Relaxed surfaces of FeSeO3F (P21/c)

Miller indices refer to the conventional cell with roughly a = 5.0 Å, b = 5.2 Å, c = 12.4 Å, beta = 105.5°. A slab's termination, or an adsorbate's site, needn't be the most stable one. Unless it was free, the lattice is the bulk crystal's, which may come from another functional.

A (011) slab (24 F, 24 Fe, 72 O and 24 Se atoms), relaxed in r2SCAN+U:
144
Lattice="10.0178 0 0 3.3095 13.0154 0 0 0 29.1054" pbc="T T F"
F 3.147 10.052 6.919
F 8.153 10.052 6.918
F 1.134 4.372 7.156
F 6.156 4.37 7.154
O 0.372 0.319 8.128
O 5.382 0.319 8.128
Se 4.592 1.716 8.339
Se 9.6 1.716 8.339
O 5.292 8.415 8.447
O 10.301 8.418 8.445
Fe 3.789 9.502 8.455
Fe 8.797 9.503 8.454
O 1.977 6.519 8.794
O 6.987 6.519 8.793
Fe 1.233 4.676 8.907
Fe 6.245 4.676 8.905
O 0.778 2.713 9.258
O 5.787 2.714 9.257
O 3.522 1.362 9.671
O 8.53 1.362 9.671
Se 6.217 7.692 9.697
Se 11.224 7.693 9.696
O 2.482 8.92 9.744
O 7.491 8.921 9.743
O 4.125 10.855 9.837
O 9.134 10.856 9.836
O 4.729 5.415 9.855
O 9.738 5.414 9.861
Se 5.449 12.056 9.873
Se 10.458 12.056 9.873
O 2.533 4.09 10.334
O 7.541 4.089 10.335
Fe 2.02 2.068 10.64
Fe 7.028 2.067 10.64
O 1.402 0.201 10.838
O 6.41 0.2 10.838
O 6.416 11.313 11.062
O 11.424 11.312 11.063
Se 3.802 4.922 11.196
Se 8.809 4.921 11.2
Fe 2.945 10.189 11.375
Fe 7.955 10.189 11.374
O 3.044 6.404 11.539
O 8.051 6.403 11.542
F 4.456 8.917 11.807
F 9.466 8.917 11.806
F 5.507 2.583 11.928
F 10.516 2.583 11.928
F 2.826 2.171 12.441
F 7.835 2.171 12.44
F 7.149 8.825 12.523
F 12.157 8.825 12.524
O 3.547 11.337 12.805
O 8.556 11.337 12.805
Fe 3.655 7.559 12.993
Fe 8.664 7.56 12.993
Se 7.825 12.85 13.083
Se 12.833 12.851 13.083
O 5.222 6.436 13.219
O 10.232 6.437 13.218
O 1.906 4.513 13.537
O 6.915 4.513 13.538
Fe 1.316 2.655 13.682
Fe 6.325 2.655 13.682
O 0.83 0.631 13.905
O 5.839 0.631 13.906
Se 6.176 5.737 14.444
Se 11.185 5.737 14.442
O 6.861 12.42 14.412
O 11.87 12.42 14.412
O 2.492 6.889 14.487
O 7.501 6.89 14.487
O 4.127 8.789 14.619
O 9.136 8.79 14.619
O 4.766 3.258 14.693
O 9.776 3.258 14.694
Se 5.452 9.941 14.662
Se 10.461 9.941 14.663
O 2.479 2.032 15.2
O 7.489 2.032 15.2
Fe 1.994 0.008 15.423
Fe 7.002 0.008 15.423
O 4.713 11.166 15.567
O 9.722 11.165 15.569
O 6.405 9.243 15.886
O 11.414 9.242 15.888
Se 3.803 2.828 16.022
Se 8.813 2.828 16.023
Fe 2.964 8.119 16.112
Fe 7.973 8.12 16.113
O 3.072 4.342 16.3
O 8.081 4.341 16.301
F 4.479 6.853 16.582
F 9.489 6.854 16.581
F 0.484 0.492 16.665
F 5.492 0.492 16.665
F 2.811 0.08 17.177
F 7.82 0.08 17.177
F 2.162 6.762 17.3
F 7.172 6.761 17.298
O 3.577 9.275 17.564
O 8.584 9.275 17.566
Fe 3.673 5.49 17.732
Fe 8.683 5.49 17.731
Se 2.819 10.758 17.905
Se 7.826 10.757 17.909
O 5.211 4.365 18.043
O 10.222 4.367 18.043
O 1.908 2.463 18.267
O 6.917 2.462 18.268
Fe 1.29 0.596 18.465
Fe 6.299 0.596 18.465
O 4.087 11.59 18.771
O 9.095 11.589 18.771
Se 1.169 3.623 19.232
Se 6.178 3.623 19.233
O 11.908 10.265 19.244
O 2.494 4.823 19.269
O 7.503 4.823 19.268
O 6.899 10.263 19.251
O 4.796 1.301 19.435
O 9.806 1.301 19.435
O 4.137 6.758 19.362
O 9.146 6.759 19.362
Se 5.411 7.986 19.408
Se 10.421 7.985 19.409
O 5.841 12.965 19.848
O 10.85 12.965 19.848
Fe 5.383 11.002 20.2
Fe 10.394 11.003 20.198
O 4.64 9.159 20.312
O 9.651 9.16 20.311
Fe 7.839 6.177 20.65
Fe 2.831 6.176 20.652
O 6.336 7.264 20.659
O 11.345 7.261 20.661
Se 3.727 0.947 20.766
Se 8.736 0.948 20.766
O 2.936 2.344 20.977
O 7.946 2.345 20.977
F 10.493 11.306 21.95
F 5.472 11.309 21.952
F 3.475 5.626 22.187
F 8.481 5.627 22.186

A (11-1) slab (24 F, 24 Fe, 72 O and 24 Se atoms), relaxed in r2SCAN+U:
144
Lattice="13.4295 0 0 -6.4819 12.8892 0 0 0 23.985" pbc="T T F"
O 0.427 1.414 6.707
O -2.815 7.859 6.707
F 4.637 3.605 7.359
F 1.396 10.05 7.359
O 6.523 1.554 7.585
O 3.282 7.998 7.585
Se 1.578 0.605 7.665
O 2.753 1.83 7.681
F 11.259 3.425 7.675
Se -1.663 7.05 7.665
O -0.488 8.274 7.681
F 8.018 9.87 7.675
O 11.57 0.269 7.797
O 8.329 6.713 7.797
Fe 4.668 1.662 7.946
Se 1.672 4.607 7.938
Fe 1.427 8.107 7.946
Se -1.569 11.051 7.937
Fe -0.845 2.064 7.984
Fe -4.087 8.509 7.984
O 1.058 6.195 8.128
O -2.183 12.64 8.128
O 8.918 2.454 8.304
O 5.677 8.899 8.304
O 0.389 3.71 8.529
O -2.852 10.154 8.528
O 5.068 6.431 8.589
O 1.827 12.875 8.589
O 6.907 4.564 8.781
O 3.666 11.008 8.78
Se 7.63 1.523 8.897
Se 4.389 7.967 8.897
Fe 4.953 4.588 9.017
Fe 1.712 11.032 9.017
O 0.751 0.917 9.181
Se 7.764 5.973 9.205
O -2.489 7.362 9.181
Se 4.523 12.417 9.205
O 2.829 4.595 9.269
O -0.412 11.039 9.269
Fe 10.126 3.374 9.47
Fe 6.884 9.818 9.47
F 4.871 2.604 9.592
F 1.631 9.048 9.592
F 11.665 2.146 9.654
O 9.296 5.148 9.676
F 8.424 8.591 9.654
O 6.055 11.593 9.677
O -1.855 4.565 10.557
O -5.096 11.009 10.557
F 5.849 0.498 10.941
Fe -2.869 6.232 10.864
F 2.608 6.943 10.942
Fe -6.11 12.676 10.864
O 9.459 2.375 11.027
O 4.634 4.869 11.038
O 6.218 8.819 11.028
O 1.393 11.313 11.038
Fe 2.538 4.966 11.224
O 0.604 5.184 11.231
Fe -0.703 11.411 11.224
O -2.637 11.628 11.231
Se -0.428 3.833 11.312
Se -3.669 10.278 11.312
Se 3 1.594 11.543
Se -0.241 8.039 11.543
F 12.371 0.939 11.556
F 9.13 7.384 11.556
O 2.368 3.138 11.858
O -0.873 9.583 11.858
O 1.654 0.684 12.005
O 6.99 5.561 11.98
O -1.587 7.128 12.005
O 3.749 12.006 11.98
O 6.276 3.107 12.128
O 3.035 9.551 12.127
Se 5.645 4.651 12.442
F 9.703 5.305 12.429
Se 2.404 11.095 12.442
F 6.462 11.75 12.429
Se 9.072 2.411 12.673
Se 5.831 8.856 12.673
O 8.04 1.061 12.754
Fe 6.106 1.278 12.761
O 4.799 7.505 12.755
Fe 2.865 7.723 12.761
O 4.011 1.376 12.947
O 0.77 7.821 12.947
O -0.815 3.87 12.958
F 2.795 5.746 13.044
O -4.056 10.314 12.957
F -0.446 12.191 13.043
Fe 11.513 0.013 13.121
Fe 8.272 6.458 13.121
O 10.499 1.68 13.428
O 7.258 8.124 13.428
O 12.778 1.096 14.309
F 10.409 4.099 14.331
O 9.537 7.541 14.308
F 7.168 10.543 14.331
F 3.773 3.641 14.393
F 0.532 10.085 14.393
Fe 11.948 2.871 14.515
Fe 8.707 9.316 14.515
O 5.815 1.65 14.716
O 2.574 8.095 14.716
Se 0.88 0.272 14.78
O 7.893 5.327 14.804
Se -2.361 6.716 14.78
O 4.652 11.772 14.804
Fe 3.692 1.657 14.968
Fe 0.451 8.102 14.968
Se 1.014 4.722 15.088
Se -2.226 11.166 15.088
O 1.737 1.681 15.204
O -1.504 8.125 15.205
O 0.336 6.258 15.396
O -2.905 12.703 15.396
O 8.255 2.535 15.456
O 5.014 8.979 15.457
O -0.273 3.79 15.681
O -3.514 10.235 15.681
O 7.587 0.049 15.857
O 4.346 6.494 15.857
Se 6.972 1.638 16.047
Fe 9.49 4.181 16.001
Fe 3.976 4.582 16.039
Se 3.731 8.082 16.048
Fe 6.249 10.625 16.001
Fe 0.735 11.027 16.039
O -2.926 5.976 16.188
O -6.167 12.42 16.188
F 10.815 2.819 16.31
O 5.891 4.415 16.304
Se 7.066 5.64 16.32
F 7.574 9.264 16.31
O 2.65 10.859 16.304
Se 3.826 12.084 16.32
O 2.121 4.691 16.4
O -1.12 11.136 16.4
F 4.007 2.64 16.626
F 0.766 9.084 16.626
O 8.217 4.83 17.278
O 4.977 11.275 17.278

A (102) slab (16 F, 16 Fe, 48 O and 16 Se atoms), relaxed in r2SCAN+U:
96
Lattice="5.1911 0 0 0 17.8905 0 0 0 27.5722" pbc="T T F"
O 3.728 4.674 7.297
O 4.059 13.62 7.297
F 0.25 7.237 7.895
F 2.345 16.183 7.895
O 0.749 1.308 8.036
O 1.846 10.253 8.036
Se 2.479 3.883 8.206
Se 0.117 12.829 8.206
Fe 3.852 6.327 8.281
Fe 3.935 15.273 8.281
Se 4.605 0.71 8.713
Se 3.182 9.655 8.713
O 2.78 7.823 8.826
O 5.006 16.768 8.826
O 2.181 5.374 9.042
O 0.414 14.319 9.042
O 3.353 3.04 9.352
O 4.434 11.985 9.352
Fe 1.27 7.005 9.804
Fe 1.326 15.951 9.804
F 4.809 5.886 9.865
F 2.978 14.831 9.865
O 4.795 1.033 10.402
O 2.992 9.979 10.402
O 0.36 8.524 10.523
O 2.235 17.469 10.523
Fe 4.004 2.597 11.176
F 0.408 3.723 11.167
Fe 3.783 11.542 11.176
F 2.188 12.668 11.167
O 2.004 6.608 11.545
O 0.592 15.553 11.545
O 2.351 1.772 11.952
O 0.245 10.717 11.952
Se 1.876 0.093 12.107
Se 0.719 9.038 12.107
O 2.972 4.203 12.176
Se 3.401 5.9 12.234
O 4.815 13.149 12.176
Se 4.386 14.845 12.234
F 4.914 2.185 12.919
Fe 1.336 3.313 12.904
O 4.55 8.403 12.9
F 2.873 11.131 12.919
Fe 1.26 12.258 12.904
O 3.237 17.348 12.9
O 0.479 4.877 13.712
O 2.116 13.822 13.712
O 3.075 6.267 13.861
O 4.712 15.212 13.861
F 0.277 0.014 14.653
O 1.954 2.741 14.673
Fe 3.931 7.831 14.668
F 2.318 8.959 14.653
O 0.641 11.687 14.673
Fe 3.856 16.776 14.668
Se 0.805 5.244 15.338
Se 1.791 14.189 15.338
O 0.376 6.941 15.396
O 2.219 15.886 15.396
Se 3.315 2.106 15.465
Se 4.472 11.051 15.465
O 2.84 0.428 15.62
O 4.946 9.373 15.62
O 4.599 4.537 16.027
O 3.187 13.482 16.027
F 3.003 7.421 16.405
Fe 1.408 8.547 16.396
F 4.783 16.366 16.405
Fe 1.187 17.492 16.396
O 2.956 2.62 17.049
O 4.831 11.565 17.049
O 0.396 1.166 17.17
O 2.199 10.111 17.17
F 2.213 5.258 17.708
F 0.382 14.204 17.708
Fe 3.866 4.139 17.768
Fe 3.921 13.084 17.768
O 0.757 8.104 18.22
O 1.838 17.049 18.22
O 4.777 5.77 18.53
O 3.01 14.715 18.53
O 0.185 3.321 18.747
O 2.411 12.267 18.747
Se 0.586 1.489 18.859
Se 2.009 10.435 18.859
Fe 1.257 4.817 19.291
Fe 1.339 13.762 19.291
Se 5.074 7.261 19.366
Se 2.712 16.206 19.366
O 4.442 0.891 19.536
O 3.345 9.836 19.536
F 2.846 3.907 19.678
F 4.941 12.852 19.678
O 1.132 6.47 20.275
O 1.463 15.415 20.275

A (100) slab (16 F, 16 Fe, 48 O and 16 Se atoms), relaxed in r2SCAN+U:
96
Lattice="5.1911 0 0 0 12.3857 0 0 0 32.5808" pbc="T T F"
O 0.741 2.505 7.017
O 1.854 8.698 7.017
O 0.753 5.164 7.203
O 1.841 11.358 7.203
Fe 1.007 0.659 7.581
Fe 1.587 6.852 7.58
F 4.474 0.149 7.718
F 3.311 6.341 7.718
Se 0.985 3.759 8.167
Se 1.611 9.953 8.167
O 4.694 3.689 9.06
O 3.094 9.882 9.06
O 1.836 1.246 9.167
O 0.759 7.439 9.167
Se 3.311 1.125 10.011
Se 4.475 7.318 10.012
F 2.345 5.123 10.291
F 0.251 11.316 10.291
Fe 3.97 4.12 10.821
Fe 3.817 10.313 10.821
O 4.9 5.958 11.017
O 2.887 12.151 11.017
O 3.056 2.417 11.071
O 4.731 8.611 11.071
O 0.394 1.143 11.906
O 2.202 7.336 11.905
O 0.385 3.76 11.985
O 2.211 9.953 11.985
Fe 1.396 5.572 12.06
Fe 1.2 11.764 12.06
F 3.002 4.622 12.582
F 4.785 10.815 12.582
Se 0.762 2.382 13.004
Se 1.834 8.575 13.004
O 0.722 6.062 13.822
O 1.874 12.255 13.822
O 4.547 2.312 13.954
O 3.24 8.505 13.953
Se 4.484 5.982 14.741
Se 3.303 12.175 14.741
F 2.262 3.752 15.146
F 0.334 9.944 15.146
Fe 3.869 2.777 15.714
Fe 3.918 8.969 15.714
O 2.984 1.043 15.836
O 4.872 4.611 15.762
O 4.803 7.236 15.836
O 2.915 10.804 15.762
O 2.208 5.989 16.744
O 0.388 12.182 16.744
O 0.319 2.421 16.819
O 2.277 8.614 16.818
Fe 1.322 4.256 16.867
Fe 1.274 10.448 16.867
F 2.929 3.281 17.435
F 4.858 9.473 17.435
Se 0.707 1.05 17.839
Se 1.889 7.243 17.839
O 0.645 4.72 18.627
O 1.951 10.913 18.627
O 4.47 0.97 18.758
O 3.317 7.163 18.758
Se 4.43 4.65 19.577
Se 3.357 10.843 19.577
F 2.189 2.41 19.999
F 0.407 8.603 19.999
Fe 3.795 1.461 20.521
Fe 3.992 7.653 20.521
O 4.807 3.272 20.596
O 2.98 9.465 20.596
O 4.797 5.889 20.676
O 2.99 12.081 20.675
O 2.135 4.614 21.51
O 0.46 10.807 21.509
O 0.291 1.074 21.564
O 2.305 7.267 21.563
Fe 1.222 2.912 21.76
Fe 1.374 9.105 21.759
F 2.846 1.909 22.29
F 4.941 8.102 22.289
Se 1.879 5.907 22.569
Se 0.716 12.1 22.569
O 3.354 5.786 23.414
O 4.431 11.979 23.413
O 0.498 3.343 23.521
O 2.099 9.536 23.521
Se 4.207 3.272 24.414
Se 3.58 9.465 24.414
F 1.878 0.69 24.862
F 0.715 6.884 24.863
Fe 3.603 0.18 25
Fe 4.182 6.373 25.001
O 4.437 1.867 25.378
O 3.349 8.061 25.378
O 4.45 4.527 25.564
O 3.336 10.72 25.564

A (32-2) slab (32 F, 32 Fe, 96 O and 32 Se atoms), relaxed in r2SCAN+U:
192
Lattice="13.4295 0 0 4.9411 16.4569 0 0 0 27.0826" pbc="T T F"
O 17.685 14.519 7.018
O 9.654 9.792 7.496
F 14.117 11.873 7.531
O 10.713 14.905 7.578
F 7.194 12.24 7.702
Se 11.292 13.415 7.651
O 12.161 10.156 8.04
O 15.942 9.826 8.141
Fe 8.765 11.292 8.137
O 7.539 7.584 8.391
Se 10.905 9.06 8.431
Fe 14.066 10.067 8.371
O 10.037 12.538 8.532
O 4.87 10.953 8.571
Se 17.281 14.683 8.554
O 16.136 13.386 8.838
O 12.981 3.326 8.916
F 3.894 5.629 8.952
O 13.742 8.269 9
F 10.53 5.734 9.122
Fe 14.362 13.008 9.127
O 12.452 13.462 9.059
Se 14.52 6.782 9.228
O 4.394 8.54 9.42
Se 3.661 10.075 9.399
O 5.362 13.916 9.43
Fe 6.096 12.084 9.492
O 5.773 3.604 9.614
O 1.962 3.945 9.595
Fe 11.996 4.706 9.641
F 7.693 10.804 9.608
O 10.771 1.349 9.946
Se 0.818 2.729 9.947
Fe 3.912 3.887 9.885
Se 7.12 7.978 9.889
F 14.271 11.228 9.915
O 10.498 9.59 9.999
O 8.224 4.535 10.062
O 13.231 6.038 10.062
F 12.03 15.895 10.267
Fe 4.265 6.905 10.439
Se 4.305 0.54 10.534
O 3.571 2.068 10.477
O 6.125 6.66 10.483
O 7.565 13.344 10.465
O 2.129 7.078 10.555
Fe 6.475 14.966 10.661
F 5.111 16.356 10.689
O 8.645 7.471 10.827
O 7.536 2.201 10.925
Se 6.921 3.793 10.878
O 14.055 13.853 10.893
Fe 11.967 14.027 10.948
O 10.016 14.18 10.949
Fe 9.389 5.714 11.004
O 7.864 16.168 11.081
F 10.957 4.4 11.153
O 5.454 11.434 11.223
Se 10.255 1.688 11.435
F 4.014 5.066 11.368
Se 9.008 12.891 11.384
O 13.651 3.256 11.46
O 16.428 14.798 11.499
Fe 9.833 8.803 11.739
F 15.291 9.576 11.696
O 10.87 7.061 11.835
O 11.766 12.291 11.834
O 9.313 0.312 11.938
Fe 7.426 0.529 11.861
O 5.248 0.649 11.979
F 8.337 10.05 12.005
Se 12.4 10.719 11.978
O 3.85 7.615 12.295
O 15.769 12.446 12.285
Se 15.132 14.028 12.267
O 11.756 1.231 12.439
O 13.28 7.896 12.427
F 5.706 14.648 12.357
Fe 15.215 7.714 12.473
Fe 17.59 15.992 12.49
F 12.181 15.098 12.571
O 8.79 5.065 12.732
O 11.095 9.949 12.717
Se 12.245 6.598 12.812
Se 5.069 11.858 12.822
O 6.246 8.477 12.904
O 8.518 13.421 12.919
F 5.062 3.244 13.059
Fe 15.546 10.768 13.243
Fe 12.981 2.559 13.265
O 15.022 6.001 13.342
O 4.063 10.565 13.261
O 0.59 0.8 13.408
Se 2.168 4.401 13.416
O 13.481 10.942 13.352
F 9.003 8.313 13.521
F 11.526 3.836 13.561
O 7.048 1.208 13.731
O 5.507 6.148 13.741
Se 4.932 7.748 13.666
O 6.51 11.35 13.675
Fe 4.983 1.381 13.84
O 3.037 1.584 13.822
Fe 7.548 9.59 13.818
F 15.467 8.906 14.024
O 14.283 3.672 14.179
O 16.952 15.185 14.164
Se 2.031 0.292 14.26
Se 8.284 5.552 14.271
O 9.435 2.2 14.366
O 11.739 7.085 14.35
F 13.289 13.509 14.512
Fe 5.314 4.435 14.61
O 8.774 10.919 14.644
Fe 7.881 12.615 14.593
O 7.249 4.254 14.656
F 6.335 13.958 14.725
O 3.25 4.534 14.787
Se 10.339 14.578 14.815
O 9.702 16.16 14.798
Se 8.13 1.431 15.105
F 12.193 2.1 15.078
O 15.282 11.5 15.103
O 11.216 11.838 15.144
O 9.659 5.089 15.248
Fe 13.104 11.62 15.221
O 13.705 16.315 15.249
Fe 10.697 3.346 15.343
F 5.238 2.573 15.387
O 6.878 8.893 15.622
Se 10.274 10.462 15.647
O 9.042 13.808 15.584
F 3.086 7.084 15.715
Se 16.462 15.715 15.699
O 1.646 0.715 15.859
F 9.573 7.749 15.93
O 4.177 12.438 16.001
Fe 11.14 6.436 16.078
O 15.455 14.427 16.133
Fe 13.503 14.58 16.135
Se 13.608 8.356 16.205
O 12.993 9.948 16.157
O 11.415 14.753 16.19
O 11.885 4.679 16.255
F 6.93 12.251 16.393
Fe 5.566 13.641 16.422
O 4.971 5.071 16.527
Se 16.224 11.609 16.549
Fe 2.834 5.244 16.643
O 14.405 5.49 16.599
O 3.529 10.081 16.605
O 17.905 15.263 16.617
F 13.44 12.712 16.815
O 7.299 6.112 17.021
O 12.306 7.615 17.02
O 10.032 2.56 17.083
Se 6.282 9.421 17.136
O 9.758 10.8 17.136
F 6.258 0.921 17.168
Se 13.41 4.172 17.193
Fe 3.188 8.263 17.197
Fe 8.533 7.443 17.442
F 12.836 1.345 17.474
O 5.138 8.205 17.487
O 14.756 8.545 17.469
Fe 1.003 0.065 17.59
Se 3.438 2.074 17.684
O 2.705 3.61 17.663
O 6.679 14.691 17.653
Se 6.009 5.368 17.855
F 9.999 6.415 17.961
O 13.019 15.145 18.024
Fe 11.108 15.598 17.955
O 6.787 3.88 18.082
F 3.206 6.521 18.131
O 7.549 8.824 18.167
O 9.334 15.221 18.244
O 2.23 1.196 18.512
Se 8.189 13.923 18.528
O 15.433 16.068 18.551
Fe 6.463 2.083 18.711
Se 9.625 3.09 18.652
O 12.991 4.565 18.691
Fe 11.764 0.858 18.946
O 4.587 2.324 18.941
O 8.368 1.994 19.043
Se 14.179 15.192 19.431
F 18.276 16.366 19.38
O 14.757 13.701 19.504
F 6.413 0.277 19.552
O 10.875 2.358 19.587
O 7.786 14.087 20.064

A (122) slab (24 F, 24 Fe, 72 O and 24 Se atoms), relaxed in r2SCAN+U:
144
Lattice="11.2829 0 0 0.5501 13.4183 0 0 0 27.9836" pbc="T T F"
F 9.276 2.241 6.813
O 8.875 6.275 7.508
O 5.084 0.478 7.822
Se 6.489 7.294 7.933
F 1.749 9.615 7.92
O 4.865 8.024 8.05
O 8.999 13.287 8.148
Se 9.763 5.103 8.201
Fe 8.516 1.796 8.368
Fe 3.321 8.743 8.643
O 11.081 11.767 8.647
O 8.54 3.948 8.737
O 7.355 8.364 8.849
O 6.698 2.342 8.953
F 2.895 3.259 9.037
O 6.206 5.953 8.968
O 8.661 10.825 9.034
Se 5.254 1.145 9.264
Fe 1.263 10.962 9.374
Se 9.523 12.243 9.363
Fe 6.789 4.21 9.505
O 2.438 7.388 9.575
F 3.212 10.325 9.67
O 10.125 5.777 9.777
O 9.704 1.568 9.903
F 5.862 10.582 10.06
O 1.694 1.024 10.225
O 6.753 13.411 10.187
Se 10.724 8.356 10.323
Fe 7.624 9.694 10.258
Se 3.151 6.031 10.381
Fe 1.88 2.93 10.495
O 1.735 5.073 10.569
F 5.269 4.071 10.735
O 0.5 9.762 10.694
O 4.14 12.821 10.848
O 11.285 3.341 11.036
O 9.293 8.845 11.04
O 1.622 12.017 11.006
F 7.636 4.295 11.252
Fe 11.18 5.411 11.328
Fe 5.928 12.141 11.31
Se 9.919 2.27 11.421
O 11.354 7.356 11.531
Se 2.673 13.37 11.461
O 6.669 8.459 11.602
F 7.624 11.15 11.628
O 3.302 6.727 11.908
O 2.85 2.735 12.125
O 10.727 1.009 12.215
F 10.326 11.669 12.192
O 6.086 2.096 12.346
Se 7.493 7.178 12.307
Se 4.038 9.486 12.414
Fe 0.81 10.772 12.466
Fe 6.177 4.014 12.569
F 9.763 5.188 12.659
O 6.127 6.109 12.66
O 5.015 10.858 12.806
O 8.094 0.562 12.859
O 2.516 10.005 12.985
F 0.858 5.256 13.144
O 6.182 13.047 13.128
O 4.404 4.443 13.384
Fe 10.323 13.204 13.433
Fe 4.386 6.523 13.544
Se 6.606 1.022 13.55
O 11.177 9.499 13.607
Se 3.049 3.378 13.688
O 4.464 8.453 13.692
F 0.823 12.271 13.72
O 7.763 7.804 13.867
O 7.308 3.78 14.117
O 10.608 3.131 14.292
Se 0.74 8.206 14.296
F 3.516 12.731 14.264
O 3.894 2.085 14.377
Fe 10.685 5.061 14.44
Se 8.466 10.562 14.434
O 10.667 7.141 14.599
Fe 5.298 11.798 14.551
F 2.931 6.328 14.839
O 9.44 11.955 14.855
O 1.273 1.579 14.999
O 6.977 11.022 15.124
O 10.057 0.726 15.178
O 8.945 5.475 15.323
F 5.308 6.396 15.325
Fe 8.894 7.57 15.414
Fe 2.979 0.812 15.518
Se 11.033 2.098 15.57
O 8.985 9.488 15.637
Se 7.579 4.406 15.677
O 4.344 10.575 15.769
F 5.295 13.333 15.792
O 0.939 8.849 15.858
O 0.487 4.857 16.076
F 7.447 0.434 16.356
O 8.402 3.125 16.381
O 3.718 4.228 16.453
Se 1.666 11.632 16.523
Se 5.152 9.314 16.562
Fe 3.891 6.173 16.656
F 7.435 7.289 16.731
Fe 9.693 12.862 16.674
O 5.779 2.739 16.944
O 3.786 8.243 16.948
O 2.717 12.985 16.978
O 11.481 12.181 17.136
F 9.803 7.513 17.249
O 3.289 1.822 17.29
O 2.054 6.511 17.414
Fe 1.909 8.653 17.488
Se 0.637 5.553 17.603
Fe 7.447 1.89 17.725
Se 4.347 3.228 17.661
O 2.094 10.56 17.758
O 8.869 11.592 17.797
F 9.21 1.002 17.924
O 5.368 10.016 18.08
O 4.946 5.807 18.207
F 0.576 1.259 18.313
O 1.351 4.196 18.409
Fe 8.283 7.373 18.479
Fe 2.525 0.622 18.61
Se 6.099 12.759 18.62
Se 9.817 10.439 18.719
O 6.41 0.759 18.95
F 0.894 8.325 18.947
O 8.865 5.631 19.016
O 8.374 9.242 19.03
O 7.717 3.22 19.135
O 6.532 7.636 19.246
Fe 0.467 2.841 19.34
O 4.541 13.235 19.337
Fe 6.555 9.788 19.615
Se 5.309 6.481 19.783
O 6.623 11.715 19.836
O 10.206 3.56 19.934
F 2.039 1.969 20.064
Se 8.582 4.29 20.05
O 9.987 11.106 20.162
O 6.196 5.309 20.475
F 5.796 9.343 21.171
